Relaxed structures: Pm-3m YbPd(110) on P-4m2 HgCdTe2(100) [zincblende (110)]

2 cells of YbPd(110) on 1 of HgCdTe2(100), with [1-10] along [010]; the film is strained by −3.3% and −3.9% in the plane and +3.7% along its normal. The learned potential PET-MAD placed the film on the substrate, for up to three pairs of terminations. DFT then relaxed up to 6 Å on each side of the interface, with the rest of the substrate held and the rest of the film rigid, and the same atoms of each slab alone.

The interface (5 Cd, 5 Hg, 10 Pd, 10 Te and 10 Yb atoms), relaxed in r2SCAN+rVV10:
40
Lattice="4.6089 0 0 0 6.5552 0 0 0 48" pbc="T T F"
Te 0.003 1.51 7.053
Cd 2.307 2.846 7.874
Hg 0.003 0.12 9.477
Te 2.305 4.975 9.645
Te 0 1.646 11.899
Cd 2.304 3.278 11.899
Hg 0 0 14.203
Te 2.304 4.909 14.203
Te 0 1.646 16.508
Cd 2.304 3.278 16.508
Hg 0 0 18.812
Te 2.304 4.909 18.812
Te 0 1.646 21.117
Cd 2.304 3.278 21.117
Hg 0 0 23.421
Te 2.304 4.909 23.421
Cd 2.3 3.165 25.585
Te 4.604 1.467 25.857
Te 2.292 4.703 28.009
Hg 2.297 1.198 28.052
Yb 4.596 2.959 29.71
Yb 4.596 6.199 29.887
Pd 2.291 1.359 30.724
Pd 2.292 4.499 30.731
Pd 4.595 1.322 32.511
Pd 4.595 4.543 32.516
Yb 2.291 2.928 33.041
Yb 2.291 6.209 32.984
Pd 2.291 1.29 35.477
Yb 4.595 2.929 35.477
Pd 2.291 4.568 35.477
Yb 4.595 6.207 35.477
Yb 2.285 2.93 37.996
Yb 2.285 6.208 37.996
Pd 4.587 1.29 38.279
Pd 4.587 4.568 38.279
Pd 2.275 1.293 40.359
Pd 2.275 4.57 40.359
Yb 4.584 2.932 40.902
Yb 4.584 6.21 40.902

The strained slab of Pm-3m YbPd(110) alone (10 Pd and 10 Yb atoms), relaxed in r2SCAN+rVV10:
20
Lattice="4.6089 0 0 0 6.5552 0 0 0 24" pbc="T T F"
Yb 4.595 2.923 6.7
Yb 4.595 6.201 6.7
Pd 2.291 1.284 7.178
Pd 2.291 4.562 7.178
Pd 4.597 1.284 9.248
Pd 4.597 4.562 9.247
Yb 2.293 2.923 9.519
Yb 2.293 6.2 9.519
Pd 2.296 1.284 12.008
Yb 4.601 2.923 12.008
Pd 2.296 4.561 12.008
Yb 4.601 6.2 12.008
Yb 2.291 2.924 14.526
Yb 2.291 6.201 14.526
Pd 4.592 1.284 14.809
Pd 4.592 4.561 14.809
Pd 2.28 1.286 16.889
Pd 2.28 4.564 16.889
Yb 4.59 2.925 17.432
Yb 4.59 6.203 17.432

The interface (5 Cd, 5 Hg, 10 Pd, 10 Te and 10 Yb atoms), relaxed in r2SCAN+rVV10:
40
Lattice="4.6089 0 0 0 6.5552 0 0 0 48" pbc="T T F"
Te 2.302 4.779 7.076
Hg 4.608 6.106 7.875
Cd 2.307 3.359 9.516
Te 0.002 1.704 9.618
Hg 0 0 11.899
Te 2.304 4.909 11.899
Te 0 1.646 14.203
Cd 2.304 3.278 14.203
Hg 0 0 16.508
Te 2.304 4.909 16.508
Te 0 1.646 18.812
Cd 2.304 3.278 18.812
Hg 0 0 21.116
Te 2.304 4.909 21.116
Te 0 1.646 23.421
Cd 2.304 3.278 23.421
Hg 4.572 6.464 25.585
Te 2.281 4.638 25.945
Cd 4.585 4.358 27.946
Te 4.598 1.37 28.049
Yb 2.284 6.192 29.77
Yb 2.284 2.867 29.92
Pd 4.588 4.574 30.612
Pd 4.586 1.189 30.756
Pd 2.283 4.547 32.472
Pd 2.283 1.226 32.566
Yb 4.588 2.896 32.965
Yb 4.588 6.142 33.008
Pd 4.588 1.244 35.452
Yb 2.284 2.882 35.452
Pd 4.588 4.521 35.452
Yb 2.284 6.16 35.452
Yb 4.582 2.883 37.971
Yb 4.582 6.161 37.971
Pd 2.275 1.244 38.253
Pd 2.275 4.521 38.253
Pd 4.572 1.246 40.333
Pd 4.572 4.523 40.333
Yb 2.273 2.885 40.876
Yb 2.273 6.162 40.876
